Relaxed crystal structures

CuB5S4 (I-4), relaxed in r2SCAN:
{"group": "I-4", "cell": {"a": 7.153, "c": 4.57}, "sites": [["Cu", "2a", 0, 0, 0], ["B", "2c", 0, 0.5, 0.25], ["B", "8g", 0.1757, 0.4069, 0.0201], ["S", "8g", 0.2174, 0.889, 0.2815]]}

CuB4AsS3 (Pm), relaxed in r2SCAN:
{"group": "Pm", "cell": {"a": 5.454, "b": 3.136, "c": 8.006, "beta": 77.13}, "sites": [["Cu", "1a", 0.3333, 0, 0.577], ["As", "1a", 0.4312, 0, 0.2845], ["S", "1b", 0.9404, 0.5, 0.2758], ["S", "1b", 0.7408, -0.5, 0.8541], ["S", "1a", 0.2406, 0, 0.8556], ["B", "1a", -0.1905, 0, 0.1787], ["B", "1b", 0.2925, 0.5, 0.1775], ["B", "1a", -0.1315, 0, 0.9615], ["B", "1b", 0.3767, 0.5, 0.9613]]}

LiB4AsS3 (Pm), no spin, relaxed in r2SCAN:
{"group": "Pm", "cell": {"a": 5.447, "b": 3.159, "c": 7.881, "beta": 92.48}, "sites": [["Li", "1a", 0.3333, 0, 0.577], ["As", "1a", 0.3597, 0, 0.2638], ["S", "1b", 0.8541, 0.5, 0.2456], ["S", "1a", 0.6595, 0, 0.8289], ["S", "1b", 0.1667, 0.5, 0.8334], ["B", "1a", 0.0125, 0, 0.1502], ["B", "1b", 0.5239, 0.5, 0.1544], ["B", "1a", -0.0005, 0, 0.9348], ["B", "1b", 0.5058, 0.5, 0.9424]]}
